Relaxed point defects in Ru2GaAl (Fm-3m)

Each is one defect in a periodic cell, named by the atoms that it adds and removes. Nearby atoms may have rearranged, and its site needn't be the most stable one. Unless it was free, the lattice is the bulk crystal's, which may come from another functional.

One Ru vacancy (Al16Ga16Ru31), relaxed in r2SCAN:
63
Lattice="-5.9796 5.9796 -5.9796 5.9796 5.9796 -5.9796 5.9796 -5.9796 -5.9796" pbc="T T T"
Ru 4.499 4.499 -16.448
Ga 5.973 2.986 -14.942
Ga 2.986 5.973 -14.942
Al 5.973 5.973 -14.942
Ru 4.47 1.499 -13.439
Ru 1.499 4.47 -13.439
Ru 4.479 4.479 -13.449
Al 5.987 2.995 -11.965
Al 2.995 5.987 -11.965
Ga 5.973 5.973 -11.955
Ga 0.02 0.02 -11.939
Ga 2.97 2.97 -11.939
Ru 4.47 -1.48 -10.46
Ru 4.487 1.495 -10.464
Ru 7.474 1.495 -10.464
Ru 10.462 1.495 -10.464
Ru -1.48 4.47 -10.46
Ru 1.495 4.487 -10.464
Ru 4.47 4.47 -10.469
Ru 1.495 7.474 -10.464
Ru 1.495 10.462 -10.464
Ga 5.973 -2.983 -8.973
Ga 2.97 0.02 -8.989
Al 5.987 -0.006 -8.964
Ga 0.02 2.97 -8.989
Al 2.997 2.997 -8.962
Ga 5.984 2.997 -8.962
Al 8.962 2.995 -8.964
Ga -2.983 5.973 -8.973
Al -0.006 5.987 -8.964
Ga 2.997 5.984 -8.962
Al 5.974 5.974 -8.977
Al 2.995 8.962 -8.964
Ru 4.499 -4.489 -7.46
Ru 1.499 -1.48 -7.489
Ru 4.479 -1.49 -7.48
Ru -1.48 1.499 -7.489
Ru 1.495 1.495 -7.472
Ru 4.47 1.491 -7.489
Ru 7.474 1.495 -7.474
Ru -4.489 4.499 -7.46
Ru -1.49 4.479 -7.48
Ru 1.491 4.47 -7.489
Ru 4.49 4.49 -7.469
Ru 1.495 7.474 -7.474
Ga 2.986 -2.983 -5.987
Al 5.973 -2.983 -5.987
Al 2.995 -0.006 -5.972
Ga 5.973 0.004 -5.987
Ga -2.983 2.986 -5.987
Al -0.006 2.995 -5.972
Ga 2.997 2.997 -5.976
Al 5.974 2.982 -5.985
Al -2.983 5.973 -5.987
Ga 0.004 5.973 -5.987
Al 2.982 5.974 -5.985
Ru 1.495 -1.495 -4.485
Ru -1.495 1.495 -4.485
Ru 1.495 1.495 -4.485
Ru 4.485 1.495 -4.485
Ru 1.495 4.485 -4.485
Al 2.995 2.995 -2.997
Ru 1.495 1.495 -1.497

One Ga vacancy (Al16Ga15Ru32, net moment 2.9 μB), relaxed in r2SCAN:
63
Lattice="-5.9796 5.9796 -5.9796 5.9796 5.9796 -5.9796 5.9796 -5.9796 -5.9796" pbc="T T T"
Ga 5.984 2.975 -14.923
Ru 4.481 4.517 -13.484
Ru 4.472 1.502 -13.443
Ru 7.504 1.499 -13.421
Al 2.985 0.003 -11.956
Ga 3.005 3.015 -11.963
Al 5.966 3.011 -11.963
Al 9.004 0.02 -11.939
Al 2.969 5.975 -11.946
Ru 1.491 -1.491 -10.45
Ru 4.472 -1.484 -10.458
Ru 7.504 -1.462 -10.46
Ru 10.456 -1.5 -10.456
Ru 1.5 1.503 -10.456
Ru 4.473 1.496 -10.463
Ru 7.451 1.498 -10.461
Ru 1.462 4.455 -10.46
Ru 4.478 4.495 -10.452
Ru 1.484 7.487 -10.458
Al 2.977 -2.977 -8.972
Ga 5.984 -2.964 -8.985
Al 8.957 -2.993 -8.957
Al -0.02 0.02 -9.004
Ga 8.97 0.038 -8.97
Ga -0.038 2.989 -8.97
Al 2.993 3.002 -8.957
Ga 5.971 2.997 -8.962
Ga 2.964 5.975 -8.985
Ga 3.005 -0.004 -8.944
Al 5.966 -0.004 -8.949
Al 0.004 5.993 -8.949
Ru 4.476 -4.476 -7.48
Ru 7.47 -4.47 -7.47
Ru 1.485 -1.485 -7.48
Ru 7.464 -1.5 -7.464
Ru -1.498 1.498 -7.451
Ru 1.462 1.499 -7.504
Ru 4.478 1.507 -7.464
Ru 7.482 1.516 -7.482
Ru -1.516 4.477 -7.482
Ru 1.5 4.495 -7.464
Ru 4.47 4.489 -7.47
Ru 4.481 -1.525 -7.442
Al 5.96 -3.025 -5.96
Ga 0.007 -0.007 -5.965
Al 2.969 0.014 -5.984
Ga 5.986 0.014 -5.986
Ga -2.997 2.997 -5.971
Al 0.004 3.011 -5.966
Ga 2.964 2.975 -5.984
Al 5.976 2.995 -5.976
Ga -0.014 5.973 -5.986
Ru 5.908 -5.908 -5.908
Ga 2.99 -2.99 -5.942
Ru 1.503 -1.503 -4.464
Ru 4.482 -1.472 -4.482
Ru -1.496 1.496 -4.473
Ru 1.484 1.502 -4.472
Ru 4.484 1.506 -4.484
Al 2.996 -2.996 -2.996
Al -0.003 0.003 -2.985
Ga 2.982 0.009 -2.982
Ru 1.443 -1.443 -1.443

One Al vacancy (Al15Ga16Ru32, net moment 2.9 μB), relaxed in r2SCAN:
63
Lattice="-5.9796 5.9796 -5.9796 5.9796 5.9796 -5.9796 5.9796 -5.9796 -5.9796" pbc="T T T"
Al 2.995 2.995 -14.931
Al 5.96 5.96 -14.938
Ru 7.472 4.466 -13.451
Ru 4.466 7.472 -13.451
Ru 7.467 1.489 -13.447
Ru 4.495 4.495 -13.432
Ru 1.489 7.467 -13.447
Ga 2.985 2.985 -11.964
Ga 5.965 0 -11.945
Al 8.975 0.015 -11.939
Al 5.969 2.984 -11.949
Ga 8.975 2.98 -11.94
Ga 0 5.965 -11.945
Al 2.984 5.969 -11.949
Al 0.015 8.975 -11.939
Ga 2.98 8.975 -11.94
Ru 1.483 1.483 -10.48
Ru 4.477 1.479 -10.456
Ru 7.465 1.486 -10.459
Ru 1.479 4.477 -10.456
Ru 7.452 4.495 -10.475
Ru 1.486 7.465 -10.459
Ru 4.495 7.452 -10.475
Ru 1.497 -1.471 -10.435
Ru 4.47 -1.485 -10.45
Ru -1.471 1.497 -10.435
Ru 4.433 4.433 -10.413
Ru -1.485 4.47 -10.45
Ga 5.96 -2.984 -8.96
Al 5.995 -0.02 -8.975
Ga 8.96 -0.019 -8.975
Ga 5.984 2.985 -8.965
Al 8.951 2.995 -8.975
Ga -2.984 5.96 -8.96
Al -0.02 5.995 -8.975
Ga 2.985 5.984 -8.965
Al 5.969 5.969 -8.964
Ga -0.019 8.96 -8.975
Al 2.995 8.951 -8.975
Ga 2.95 0.049 -8.929
Ga 0.049 2.95 -8.929
Ru 2.923 2.923 -8.903
Ru 4.455 -1.471 -7.477
Ru 7.466 -1.501 -7.465
Ru 4.501 1.483 -7.462
Ru -1.471 4.455 -7.477
Ru 1.483 4.501 -7.462
Ru 4.477 4.477 -7.459
Ru 7.465 4.479 -7.466
Ru -1.501 7.466 -7.465
Ru 4.479 7.465 -7.466
Al 5.96 -2.984 -5.995
Ga 0.023 0.023 -6.003
Al 2.979 -0.02 -5.96
Ga 2.95 2.95 -6.029
Al -0.02 2.979 -5.96
Al -2.984 5.96 -5.995
Ga 5.965 5.965 -5.979
Ru 1.492 1.492 -4.466
Ru 4.455 1.497 -4.509
Ru 1.497 4.455 -4.509
Ru 4.47 4.47 -4.495
Ru 1.488 1.488 -1.489
